Relaxed structures from a DFT study of antisite disorder in IrSi (Pnma); long-range order parameter 0.50, where 1 is ordered and 0 random

They can include metastable forms, forms that only their symmetry keeps from distorting, and reference structures, such as a clean host or a free molecule. Many lattices were held, and may come from another functional. Learned potentials proposed many of the starting structures, and made any amorphous part.

A periodic cell (100 Ir and 100 Si atoms), relaxed in PBEsol with the lattice free:
200
Lattice="-5.178 -3.5504 12.1408 -5.2742 13.756 -0.1612 -11.316 -7.1254 -6.4991" pbc="T T T"
Si -15.098 2.614 -6.108
Si -10.923 -3.14 -5.644
Si -11.933 -5.852 -5.19
Si -13.735 0.951 -4.89
Ir -13.969 4.442 -4.941
Si -13.661 7.904 -4.355
Si -12.024 5.786 -3.957
Si -17.317 6.024 -3.854
Si -12.518 -3.959 -3.799
Si -11.629 9.367 -3.775
Si -7.875 0.293 -3.481
Ir -10.258 0.432 -3.425
Si -11.844 2.294 -3.4
Ir -10.308 4.237 -3.402
Ir -14.58 -0.5 -3.232
Si -9.991 7.371 -3.231
Ir -14.235 2.273 -2.875
Si -15.182 4.381 -2.931
Si -10.187 -3.024 -2.817
Si -12.356 -0.461 -2.751
Ir -13.78 6.265 -2.43
Ir -8.218 5.945 -2.344
Ir -8.298 8.886 -2.346
Ir -8.351 -4.562 -2.189
Ir -8.246 -1.716 -2.235
Ir -14.425 -4.88 -2.142
Ir -8.098 2.177 -2.12
Ir -16.54 5.742 -1.651
Si -10.309 -5.787 -1.574
Ir -11.856 -4.059 -1.56
Si -16.329 2.298 -1.626
Ir -12.431 3.935 -1.562
Ir -10.886 9.006 -1.577
Ir -11.04 6.163 -1.538
Si -10.189 2.897 -1.305
Si -6.135 -2.372 -1.153
Ir -11.116 -1.517 -1.145
Ir -11.837 1.226 -1.052
Si -18.144 3.946 -0.965
Si -14.652 -0.907 -0.894
Si -7.357 0.083 -0.935
Si -7.095 7.565 -0.877
Si -12.95 -6.187 -0.784
Ir -6.382 3.696 -0.842
Ir -4.991 -0.306 -0.603
Si -12.704 7.589 -0.641
Si -13.888 2.462 -0.329
Ir -13.819 -2.96 -0.121
Si -9.088 5.877 -0.077
Si -14.758 5.858 0.001
Si -9.084 9.274 0.027
Si -9.045 -1.996 0.093
Si -2.604 -1.292 0.143
Ir -2.769 1.13 0.141
Si -15.151 -4.978 0.211
Ir -16.085 3.66 0.289
Si -5.044 2.032 0.364
Si -7.913 2.279 0.355
Ir -7.361 -3.787 0.515
Ir -10.779 4.246 0.54
Ir -3.586 6.019 0.511
Ir -16.508 -2.414 0.622
Si -16.062 0.955 0.572
Si -10.714 0.043 0.732
Si -6.083 5.888 0.669
Ir -11.069 -6.084 0.774
Ir -13.798 0.387 0.849
Ir -5.753 11.649 0.826
Ir -10.743 7.623 0.998
Ir -11.343 -2.99 1.095
Ir -13.38 4.333 1.13
Ir -4.499 -2.416 1.235
Si -6.281 9.241 1.186
Ir -8.305 -0.021 1.265
Ir -13.79 -6.552 1.447
Si -9.503 -4.434 1.415
Ir -18.667 4.322 1.41
Ir -8.034 4.365 1.428
Ir -7.895 7.442 1.405
Si -5.901 -0.223 1.587
Ir -13.52 7.216 1.591
Ir -11.916 2.022 1.716
Ir -5.213 4.007 1.664
Si -17.898 -0.847 1.844
Si -13.693 -1.905 1.966
Si -7.363 -2.089 2.137
Si -17.064 5.955 2.066
Si -11.583 5.777 2.213
Si -11.09 9.609 2.202
Si -7.654 11.171 2.21
Ir -17.218 2.204 2.288
Si -3.065 4.476 2.286
Ir -14.782 -4.04 2.368
Si -2.717 0.968 2.435
Ir -6.596 1.883 2.45
Si -14.999 3.205 2.516
Si -9.99 3.265 2.482
Si -12.35 -4.659 2.591
Ir -15.656 -0.491 2.644
Ir -11.971 -0.539 2.647
Si -5.007 8.158 2.772
Ir -9.796 0.954 3.053
Si -9.626 7.816 3.241
Si -10.461 -2.791 3.257
Si -6.605 4.985 3.296
Si -13.777 5.202 3.316
Si -15.157 -6.177 3.386
Ir -8.299 -4.191 3.472
Ir -13.727 1.4 3.594
Ir -19.478 2.731 3.683
Ir -7.208 9.225 3.737
Ir -13.792 -8.049 3.815
Ir -5.615 -1.479 3.824
Si -4.953 0.796 3.756
Ir -16.258 4.761 3.864
Ir -8.618 -1.45 3.951
Ir -8.198 3.305 4.048
Ir -16.765 -7.771 4.143
Si -15.197 -2.514 4.129
Ir -14.793 7.138 4.098
Si -9.036 10.837 4.117
Ir -2.751 -0.724 4.202
Si -16.087 1.396 4.163
Si -17.204 -0.913 4.329
Ir -4.515 4.473 4.32
Si -10.701 5.184 4.404
Ir -8.393 6.143 4.4
Ir -10.941 9.509 4.523
Ir -10.925 2.79 4.694
Ir -11.39 -4.512 4.789
Ir -16.485 -4.918 4.859
Si -18.638 0.908 4.852
Si -13.179 3.367 4.89
Si -12.82 7.935 4.934
Si -18.618 -2.926 4.988
Ir -5.593 7.016 5.003
Ir -11.261 -1.485 5.084
Ir -8.274 0.878 5.085
Si -18.134 4.051 5.145
Si -12.987 -6.311 5.168
Si -12.238 0.725 5.33
Ir -5.738 2.274 5.399
Si -7.559 -2.938 5.469
Ir -14.033 -0.943 5.457
Si -13.04 -3.11 5.743
Si -7.033 4.493 5.735
Si -14.739 5.356 5.693
Ir -10.775 7.113 5.741
Si -6.302 -0.036 5.79
Si -7.618 7.865 5.809
Si -20.345 2.505 6.035
Ir -15.007 1.705 6.142
Ir -14.996 -8.859 6.156
Ir -16.624 -2.206 6.198
Ir -8.849 9.792 6.216
Si -9.26 -1.174 6.318
Si -9.075 2.823 6.304
Ir -11.164 -6.821 6.479
Si -9.619 -5.011 6.527
Si -3.479 -1.058 6.55
Si -16.788 0.231 6.621
Si -14.89 -4.396 6.656
Ir -5.579 -2.082 6.711
Ir -10.373 0.832 6.841
Ir -16.462 4.028 6.805
Si -9.007 6.057 6.889
Ir -10.798 4.422 7.096
Ir -13.559 3.994 7.173
Ir -11.137 -3.103 7.279
Ir -12.74 8.336 7.329
Ir -13.88 -6.575 7.45
Si -12.456 6.029 7.512
Ir -7.399 1.45 7.617
Si -14.511 -1.215 7.698
Ir -12.996 0.674 7.723
Ir -8.167 -2.592 7.792
Ir -7.964 4.233 7.935
Ir -8.225 7.964 8.076
Si -11.766 -5.308 8.189
Si -6.473 -0.548 8.293
Si -11.487 2.494 8.295
Ir -10.541 9.42 8.313
Si -11.342 -0.909 8.412
Si -5.928 2.91 8.695
Si -4.378 -2.218 9.017
Ir -9.732 -6.197 9.088
Si -9.306 0.782 9.129
Si -9.893 -3.712 9.17
Si -9.952 4.491 9.318
Si -12.36 7.328 9.702
Ir -7.747 -4.284 10.004
Si -7.375 -1.884 10.026
Ir -9.684 -1.375 10.099
Ir -7.855 2.47 10.103
Si -9.837 8.036 10.084
Ir -8.152 6.069 10.19
Ir -10.53 2.531 10.529
Ir -10.835 5.988 10.968
Ir -5.469 -3.375 11.209
Si -7.183 0.865 11.665

A periodic cell (100 Ir and 100 Si atoms), relaxed in PBEsol with the lattice free:
200
Lattice="10.9366 3.9969 6.1489 -0.1253 -14.3237 5.5043 5.2438 -7.6199 -12.0885" pbc="T T T"
Ir 7.258 -7.234 -9.879
Si 6.202 -10.611 -9.188
Ir 8.036 -11.792 -8.278
Si 6.247 -13.402 -8.198
Si 6.353 -6.46 -7.875
Si 9.572 -6.44 -7.857
Ir 5.132 -15.783 -7.771
Ir 7.06 -9.055 -7.677
Si 4.721 -9.472 -7.257
Ir 4.25 -5.201 -6.958
Ir 9.792 -8.574 -6.845
Si 8.937 -13.45 -6.685
Ir 10.189 -4.636 -6.348
Si 8.548 -10.704 -6.233
Si 12.532 -4.998 -6.058
Si 7.172 -16.78 -5.969
Si 12.094 -8.727 -6.023
Ir 6.698 -12.525 -5.892
Ir 5.489 -7.463 -5.876
Ir 7.481 -19.267 -5.76
Ir 5.139 -17.875 -5.665
Si 5.739 -14.665 -5.622
Si 10.581 -6.774 -5.491
Si 5.319 -20.454 -5.434
Si 12.308 -11.734 -5.384
Si 7.48 -8.616 -5.358
Ir 7.841 -3.838 -4.985
Ir 10.495 -10.359 -4.858
Ir 5.243 -10.194 -4.937
Ir 7.98 -14.756 -4.756
Ir 10.526 -13.486 -4.839
Si 5.636 -5.307 -4.837
Si 4.61 -12.45 -4.663
Ir 8.987 -17.323 -4.478
Ir 12.919 -6.88 -4.523
Ir 3.155 -6.298 -4.519
Si 4.138 -15.824 -4.356
Si 3.025 -9.906 -4.373
Ir 13.283 -9.752 -4.112
Si 14.621 -5.135 -4.146
Si 7.735 -6.118 -4.01
Ir 7.872 -10.463 -3.867
Ir 9.172 -7.983 -3.907
Si 9.849 -4.444 -3.85
Si 4.761 -8.12 -3.695
Si 7.973 -12.752 -3.575
Si 4.592 -18.418 -3.486
Si 10.013 -15.43 -3.507
Ir 6.234 -16.581 -3.395
Si 13.1 -3.139 -3.397
Si 4.067 -4.3 -3.347
Si 15.102 -8.246 -3.235
Si 11.02 -6.457 -3.167
Ir 7.906 -19.237 -3.038
Si 6.799 -2.611 -2.944
Ir 11.22 -17.394 -2.8
Si 11.305 -9.77 -2.695
Si 11.705 -13.603 -2.621
Ir 10.071 -11.795 -2.563
Ir 2.645 -8.349 -2.628
Si 5.888 -10.176 -2.483
Si 12.914 -7.751 -2.281
Si 5.902 -5.84 -2.275
Si 10.774 -2.566 -2.307
Ir 13.43 -15.541 -2.16
Si 2.149 -6.021 -2.245
Ir 7.956 -4.586 -2.166
Ir 3.349 -11.146 -2.093
Ir 13.498 -5.123 -2.062
Ir 7.115 -14.432 -2.01
Ir 13.06 -11.652 -1.973
Si 7.927 -8.266 -1.896
Ir 8.644 -16.86 -1.799
Si 4.84 -15.526 -1.722
Si 6.437 -18.129 -1.593
Ir 2.625 -3.613 -1.647
Ir 5.503 -0.967 -1.575
Ir 10.723 -4.857 -1.484
Ir 5.479 -7.967 -1.445
Ir 7.474 -11.695 -1.28
Ir 10.714 -7.899 -1.347
Ir 5.371 -3.8 -1.318
Ir 10.838 -15.262 -1.201
Si 9.216 -13.571 -1.208
Si 3.019 -13.496 -1.134
Si 3.073 -17.292 -0.996
Si 14.259 -13.595 -1.034
Ir 11.045 -0.626 -0.992
Si 14.449 -10.167 -0.757
Ir 14.783 -7.806 -0.831
Si 8.735 -6.234 -0.732
Ir 9.046 -2.642 -0.729
Si 5.112 -11.603 -0.55
Si 3.437 -8.956 -0.492
Si 14.036 -3.45 -0.507
Si 10.989 -11.398 -0.404
Si 8.723 -9.832 -0.376
Ir 3.638 -5.759 -0.356
Si 1.833 -10.987 -0.251
Si 3.817 -2.028 -0.334
Ir 1.48 -7.309 -0.221
Si 7.227 -15.867 -0.098
Ir 14.259 -17.513 0.07
Ir 5.002 -13.943 0.139
Si 7.319 -1.278 0.053
Si 12.897 -15.582 0.191
Si 12.645 -8.411 0.223
Ir 5.09 -17.162 0.292
Si 7.285 -4.101 0.258
Si 7.158 -7.844 0.437
Si 1.554 -1.14 0.438
Si 11.305 -13.505 0.508
Si 10.685 -6.391 0.572
Ir 7.765 -13.715 0.658
Si 10.81 -2.678 0.758
Ir 10.888 -16.904 0.887
Ir 12.975 -10.883 0.889
Ir 12.177 -4.578 0.862
Si 12.486 -0.693 0.904
Si 7.1 -11.312 1.038
Ir 5.336 -9.561 0.966
Ir 10.592 -9.501 0.988
Ir 2.611 -3.46 1.118
Ir 2.293 -16.986 1.233
Ir 5.567 -2.57 1.173
Ir 5.398 -6.516 1.363
Ir 7.517 0.625 1.443
Ir 10.597 0.889 1.394
Si 9.701 -14.918 1.47
Ir 13.49 -13.658 1.504
Si 3.082 -13.372 1.609
Ir 8.254 -5.953 1.634
Ir 2.539 -9.521 1.659
Si 4.239 -15.56 1.826
Ir 8.63 -3.036 2.018
Ir 7.954 -9.4 2.061
Ir 2.646 -6.461 2.062
Ir 12.105 -7.299 2.253
Si 4.628 -4.457 2.295
Si 6.101 -13.663 2.355
Si 10.232 -4.682 2.419
Ir 5.048 -0.149 2.448
Si 3.25 -1.66 2.517
Si 4.321 -10.935 2.554
Si 9.753 -10.879 2.63
Si 13.501 -9.204 2.619
Si 10.12 -1.093 2.63
Si 9.755 -7.765 2.665
Si 4.445 -8.074 2.782
Si 8.945 1.776 2.848
Si 11.646 -13.334 2.916
Si 0.539 -10.184 2.904
Ir 8.065 -14.987 3.13
Ir 7.877 -12.178 3.232
Si 13.067 -15.421 3.32
Ir 2.555 -15.057 3.402
Si 6.461 -5.863 3.386
Si 6.074 -2.04 3.544
Ir 2.602 -12.152 3.588
Ir 13.463 -11.529 3.592
Si 2.136 -8.175 3.623
Ir 6.588 1.897 3.639
Si 11.494 1.246 3.685
Ir 11.189 -9.362 3.804
Ir 5.936 -9.604 3.885
Ir 5.28 -12.445 4.125
Ir 7.905 -7.523 4.133
Si 7.941 -3.741 4.235
Ir 8.29 -1.402 4.165
Ir 10.508 -12.063 4.434
Si 11.383 -4.849 4.465
Ir 5.533 -4.157 4.715
Ir 11.158 -0.903 4.709
Ir 8.548 -10.097 4.935
Si 8.806 -13.671 5.014
Ir 8.992 1.066 5.039
Si 4.041 -10.66 5.156
Ir 3.953 -8.207 5.171
Si 8.83 -5.688 5.352
Si 9.922 -8.205 5.513
Ir 3.593 -13.887 5.597
Si 6.983 -11.787 5.638
Si 12.141 -11.468 5.951
Si 6.693 -7.41 6.147
Si 9.474 -1.311 6.255
Ir 12.088 -9.178 6.442
Ir 6.189 -9.65 6.545
Ir 10.83 -5.721 6.589
Ir 4.885 -12.039 7.014
Ir 10.7 0.761 7.107
Ir 9.962 -10.706 7.388
Ir 8.067 -6.022 7.716
Si 8.068 -9.287 7.79
Ir 10.01 -7.959 7.849
Ir 10.925 -2.49 7.954
Si 9.504 -4.235 8.313
Si 11.631 -9.548 8.81
Ir 8.358 -10.657 9.76
Ir 10.821 -11.12 10.358
Ir 10.864 -7.99 10.516

A periodic cell (100 Ir and 100 Si atoms), relaxed in PBEsol with the lattice free:
200
Lattice="5.2431 -10.8854 -6.306 -10.3623 -10.7061 -0.1931 -5.3819 7.1105 -12.5025" pbc="T T T"
Ir -5.518 -9.836 -18.034
Ir -8.695 -11.599 -17.73
Ir -5.72 -7.107 -17.745
Si -4.293 -5.008 -17.678
Ir -0.93 -2.59 -17.594
Ir -2.884 -6.891 -17.072
Ir -3.65 -2.826 -16.902
Si -1.804 -4.73 -16.817
Ir -6.075 -12.032 -16.546
Si -2.222 -1.04 -16.205
Ir -7.459 -9.783 -16.025
Si -7.283 -7.384 -15.859
Si -9.889 -10.337 -15.823
Si -4.908 -10.041 -15.804
Si -10.323 -13.424 -15.691
Ir -5.639 -4.376 -15.655
Si -4.891 -6.565 -15.532
Si -9.64 -5.769 -15.468
Si -6.192 -2.026 -15.465
Si -8.107 -12.161 -15.332
Si -3.287 -8.202 -15.017
Ir -9.429 -8.112 -15.05
Si -8.991 -15.299 -14.931
Ir -8.051 -3.856 -14.523
Si -1.62 -4.526 -14.45
Ir -8.029 -0.937 -14.35
Ir -12.692 -8.274 -14.249
Ir -10.303 -11.778 -14.014
Ir -5.459 -8.56 -14.001
Ir -10.883 -4.431 -13.951
Ir -3.616 -3.284 -14.033
Ir -2.736 -0.587 -13.986
Ir -5.504 -12.56 -13.847
Si -7.004 -10.428 -13.765
Ir -5.153 1.968 -13.767
Ir -7.019 -6.312 -13.684
Si -4.217 -10.562 -13.417
Si -1.293 -6.574 -13.39
Ir -5.314 -0.95 -13.406
Si 0.446 -8.51 -13.309
Si -5.534 -4.587 -13.303
Ir -7.99 -12.496 -13.004
Ir -2.172 -8.752 -12.992
Si -12.168 -6.387 -12.954
Si -1.651 -2.42 -12.899
Si -11.882 -9.917 -12.835
Si -10.039 -7.941 -12.803
Si -7.174 -2.443 -12.753
Si -7.087 0.573 -12.761
Ir -8.155 -15.437 -12.729
Si -11.952 -1.909 -12.565
Si -8.747 -4.741 -12.464
Ir -7.78 -8.58 -12.412
Si -8.956 2.51 -12.389
Ir -0.378 -10.605 -12.169
Si -0.128 -4.368 -12.218
Si -6.407 -14.047 -12.106
Si -3.196 -4.681 -12.072
Si -4.362 -12.553 -11.879
Si -14.969 -4.296 -11.862
Si -3.619 2.543 -11.929
Si -4.197 -8.297 -11.83
Ir -9.08 -1.017 -11.811
Si -3.612 -1.015 -11.655
Ir 0.405 -6.805 -11.644
Si -8.142 -10.714 -11.525
Ir -5.045 -3.092 -11.484
Ir -2.204 -13.115 -11.351
Ir -10.013 -12.905 -11.441
Ir -5.091 -6.176 -11.431
Ir -10.481 -6.08 -11.382
Ir -10.482 -3.365 -11.383
Ir -5.479 4.26 -11.351
Ir -3.449 -10.458 -11.159
Ir -10.227 -9.792 -11.177
Ir -4.472 -14.889 -11.061
Ir -2.331 -6.668 -11.094
Ir -5.333 0.682 -11.064
Si 1.099 -9.033 -10.877
Ir -13.182 -6.149 -10.805
Ir -7.754 -6.147 -10.801
Ir -7.803 -3.163 -10.645
Ir -2.288 -2.946 -10.641
Ir -8.016 1.195 -10.625
Si -8.269 -16.368 -10.536
Ir -13.3 -3.26 -10.515
Si -6.548 -8.193 -10.401
Ir -2.65 0.85 -10.434
Si -6.477 -18.735 -10.224
Ir -7.28 -12.445 -10.248
Si -11.356 -7.931 -10.155
Ir 0.041 -12.244 -10.095
Si -6.149 -1.37 -10.005
Si -5.662 -10.49 -9.921
Ir -1.202 -9.368 -9.878
Si -6.118 -4.658 -9.856
Si -1.09 -0.888 -9.937
Ir -0.264 -4.712 -9.826
Si -11.598 -4.676 -9.682
Ir -4.592 -12.662 -9.516
Si -0.549 -7.02 -9.403
Si -3.899 -5.994 -9.367
Si -6.02 -14.6 -9.319
Si -9.323 -13.476 -9.285
Ir -6.222 2.63 -9.153
Si -9.466 -6.289 -9.099
Si -9.619 -3.136 -9.069
Si -3.962 -3.061 -9.089
Si -9.247 -9.35 -9.011
Ir -8.54 -0.936 -9.026
Si -4.494 4.129 -9.045
Ir 1.337 -10.14 -8.788
Si -3.436 -9.834 -8.825
Ir 2.086 -7.462 -8.678
Ir -2.258 -12.028 -8.615
Si -4.161 -16.863 -8.491
Ir -4.446 0.627 -8.503
Ir -2.751 -14.982 -8.403
Ir -8.114 -15.403 -8.346
Si -8.295 -11.37 -8.289
Ir -2.652 2.613 -8.316
Ir -7.596 -7.711 -8.201
Ir -7.858 -4.687 -8.196
Ir 3.95 -9.579 -8.123
Ir -2.94 -7.696 -8.123
Si -6.775 0.336 -8.106
Ir -2.271 -4.779 -7.949
Ir -2.26 -1.131 -7.911
Si -0.784 -10.463 -7.774
Si -5.317 -7.093 -7.654
Ir -5.103 -4.633 -7.727
Ir -5.163 -1.715 -7.697
Ir -6.642 -12.956 -7.618
Ir -5.104 -10.879 -7.502
Ir -10.61 -4.762 -7.495
Ir 0.405 -12.505 -7.415
Ir -0.215 -8.198 -7.412
Ir -10.307 -7.88 -7.373
Si -7.395 -2.427 -7.437
Si -12.321 -6.373 -7.251
Si 0.004 -4.332 -7.299
Si -0.044 -1.661 -7.251
Si -7.058 -17.178 -7.2
Ir -5.425 -15.431 -7.184
Si -4.928 -18.994 -6.996
Si -7.062 -9.711 -6.856
Si -1.745 0.992 -6.898
Si -1.981 -13.428 -6.764
Si -2.208 -16.824 -6.657
Si 2.011 -9.189 -6.656
Si -1.644 -6.471 -6.472
Si -2.06 -3.063 -6.38
Si -8.103 -14.198 -6.296
Si -3.024 -11.042 -6.335
Ir -8.714 -11.651 -5.9
Si -8.315 -7.698 -5.912
Si -7.544 -4.565 -5.886
Si -3.742 -7.752 -5.772
Si -3.486 -0.68 -5.805
Si -5.141 -2.9 -5.691
Si -9.991 -9.676 -5.569
Ir -3.247 -14.995 -5.472
Ir -0.791 -10.269 -5.452
Ir -5.64 -6.357 -5.411
Ir -5.152 -12.722 -5.315
Ir -3.602 -4.591 -5.283
Ir -5.896 -17.467 -5.245
Si -5.297 -10.174 -5.19
Si -0.046 -8.028 -5.151
Si -10.375 -6.301 -5.204
Ir 0.094 -3.215 -5.054
Si -5.494 -15.07 -4.494
Ir -2.439 -12.38 -4.488
Ir -1.875 0.685 -4.524
Ir -7.737 -9.555 -4.38
Ir -3.205 -9.561 -4.407
Ir -2.052 -6.851 -4.192
Ir -8.138 -6.152 -4.17
Ir -2.483 -2.146 -4.234
Ir -7.611 -13.836 -4.11
Si -0.288 -1.113 -3.952
Ir -6.045 -4.177 -3.887
Si 2.617 -5.634 -3.827
Si -6.523 -11.637 -3.733
Si -0.566 -5.091 -3.738
Si -6.381 -7.752 -3.638
Ir 0.79 -7.067 -3.277
Si -4.315 -6.054 -3.335
Si -4 -3.221 -2.811
Si 0.823 -3.275 -2.56
Si -9.34 -9.793 -2.542
Si -4.578 -9.558 -2.412
Si -7.932 -12.186 -2.004
Ir -2.486 -4.996 -2.028
Si -2.429 -1.072 -2.019
Ir -8.027 -7.931 -1.769
Ir -5.277 -7.491 -1.567
Ir -5.344 -4.647 -1.466
Ir 0.071 -1.234 -1.496
Si -1.307 -3.29 -0.797
